Relaxed structures: InAs/In0.25Al0.3125Ga0.4375Sb on AlSb(110)

Each layer is strained to the substrate's lattice, and an alloy is one quasirandom cell.

Bulk In0.25Al0.3125Ga0.4375Sb, strained in its (110) plane (5 Al, 7 Ga, 4 In and 16 Sb atoms), relaxed in r2SCAN+rVV10:
32
Lattice="8.7186 0 0 0 12.33 0 0 0 8.868" pbc="T T T"
Sb 2.196 4.709 1.015
Sb 6.512 4.627 1.107
Ga 4.376 6.181 1.09
Al 8.695 6.191 1.088
Sb 2.275 10.73 1.11
Sb 6.445 10.698 1.09
Al 4.377 12.323 1.093
In 8.703 12.323 1.086
Sb 0.002 7.768 3.243
Sb 4.447 1.433 3.33
Sb 8.624 1.622 3.326
In 2.233 3.118 3.309
Ga 6.476 3.114 3.312
Sb 4.358 7.633 3.326
Al 2.227 9.23 3.316
Al 6.493 9.222 3.317
Sb 6.442 4.56 5.54
Sb 2.272 10.72 5.542
Sb 2.278 4.641 5.633
Ga 4.382 6.183 5.562
In 8.697 6.193 5.556
Sb 6.453 10.687 5.564
Ga 4.381 12.318 5.567
In 8.705 12.324 5.567
Sb 4.363 1.519 7.763
Sb 0.005 1.705 7.76
Ga 2.237 3.117 7.773
Ga 6.489 3.116 7.77
Sb 4.378 7.668 7.76
Sb 8.699 7.799 7.837
Al 2.224 9.238 7.769
Ga 6.491 9.23 7.769

A superlattice of the two layers (10 Al, 32 As, 14 Ga, 40 In and 32 Sb atoms), relaxed in r2SCAN:
128
Lattice="8.7186 0 0 0 12.33 0 0 0 34.8016" pbc="T T T"
As 2.192 4.535 1.033
As 6.531 4.533 0.992
As 2.188 10.716 1.012
As 6.534 10.721 1.019
In 0 6.054 1.066
In 4.363 6.059 1.078
In 0.001 12.237 1.087
In 4.361 12.238 1.077
In 6.546 2.971 3.146
As 0.002 1.447 3.225
As 4.362 1.459 3.208
In 2.177 2.967 3.171
As 0.001 7.603 3.208
As 4.363 7.622 3.203
In 2.176 9.13 3.151
In 6.547 9.133 3.151
As 2.183 4.537 5.303
As 6.541 4.533 5.293
In 0.001 6.056 5.348
In 4.363 6.057 5.334
As 2.181 10.692 5.297
As 6.542 10.692 5.298
In 0.001 12.214 5.348
In 4.362 12.216 5.335
In 2.185 2.976 7.438
In 6.538 2.977 7.437
In 2.184 9.138 7.441
In 6.539 9.137 7.439
As 4.361 1.448 7.471
As 0.002 1.458 7.465
As 0.002 7.618 7.477
As 4.362 7.614 7.47
As 2.183 4.537 9.573
As 6.539 4.532 9.582
In 0.001 6.057 9.614
In 4.363 6.059 9.611
As 2.181 10.698 9.581
As 6.541 10.698 9.576
In 0.001 12.219 9.588
In 4.362 12.219 9.612
As 0.002 1.447 11.717
In 2.183 2.964 11.693
In 6.538 2.966 11.715
As 4.361 7.624 11.748
In 2.181 9.142 11.721
In 6.54 9.143 11.714
As 4.36 1.44 11.759
As 0.001 7.618 11.752
As 2.187 4.536 13.813
As 6.532 4.538 13.844
As 6.54 10.704 13.85
In 0.002 6.043 13.884
In 4.358 6.051 13.88
As 2.18 10.69 13.869
In 0.004 12.219 13.852
In 4.356 12.218 13.911
As 8.718 1.524 15.924
In 2.192 3.008 15.958
In 6.527 3.013 15.998
As 4.365 7.593 16.037
As 8.71 7.612 16.026
In 2.19 9.119 15.998
In 6.527 9.118 15.958
As 4.361 1.463 16.062
Al 4.377 0.093 18.104
In 8.697 0.076 18.103
Sb 2.182 4.812 18.123
Ga 4.371 6.28 18.125
Al 8.696 6.305 18.104
Sb 6.523 4.736 18.247
Sb 2.274 10.828 18.237
Sb 6.439 10.784 18.212
Sb 8.622 1.725 20.346
Sb 0 7.879 20.273
Sb 4.446 1.519 20.37
In 2.24 3.216 20.41
Ga 6.468 3.21 20.426
Sb 4.355 7.728 20.382
Al 2.229 9.33 20.427
Al 6.487 9.321 20.428
Ga 4.379 0.084 22.62
In 8.704 0.099 22.6
Sb 6.44 4.659 22.642
Ga 4.379 6.281 22.623
In 8.695 6.295 22.587
Sb 2.269 10.82 22.641
Sb 2.274 4.739 22.73
Sb 6.453 10.788 22.663
Sb 4.361 1.617 24.819
Sb 0.002 1.793 24.817
Sb 4.373 7.769 24.825
Ga 2.232 3.211 24.869
Ga 6.489 3.208 24.863
Sb 8.697 7.89 24.886
Al 2.218 9.336 24.861
Ga 6.49 9.326 24.865
Al 4.375 0.091 27.013
In 8.702 0.092 27.024
Sb 2.195 4.801 26.982
Ga 4.373 6.278 27.02
Al 8.696 6.287 27.008
Sb 6.512 4.727 27.058
Sb 2.275 10.827 27.067
Sb 6.442 10.796 27.053
Sb 4.446 1.54 29.24
Sb 0.002 7.867 29.155
Sb 8.625 1.728 29.268
In 2.234 3.23 29.3
Ga 6.476 3.219 29.266
Sb 4.356 7.724 29.256
Al 2.227 9.323 29.27
Al 6.491 9.313 29.276
Ga 4.383 0.077 31.456
In 8.704 0.09 31.501
Sb 6.445 4.657 31.505
Ga 4.381 6.29 31.498
In 8.694 6.304 31.47
Sb 2.271 10.816 31.492
Sb 6.456 10.776 31.525
Sb 2.27 4.744 31.643
Sb 4.361 1.612 33.632
Sb 0.005 1.733 33.749
Ga 6.505 3.182 33.729
Sb 4.368 7.805 33.672
Sb 8.709 7.91 33.747
Ga 2.221 3.186 33.781
Al 2.212 9.378 33.755
Ga 6.503 9.358 33.776
